Relaxed crystal structures

Y2Sc2O (P4/mmm), relaxed in r2SCAN:
{"group": "P4/mmm", "cell": {"a": 5.084, "c": 4.229}, "sites": [["Y", "2e", 0, 0.5, 0.5], ["Sc", "1a", 0, 0, 0], ["Sc", "1c", 0.5, 0.5, 0], ["O", "1b", 0, 0, 0.5]]}

Sc2Mg2Ag (I4/mmm), relaxed in revTPSS:
{"group": "I4/mmm", "cell": {"a": 3.388, "c": 18.917}, "sites": [["Sc", "4e", 0, 0, 0.412], ["Mg", "4e", 0, 0, 0.1996], ["Ag", "2a", 0, 0, 0]]}
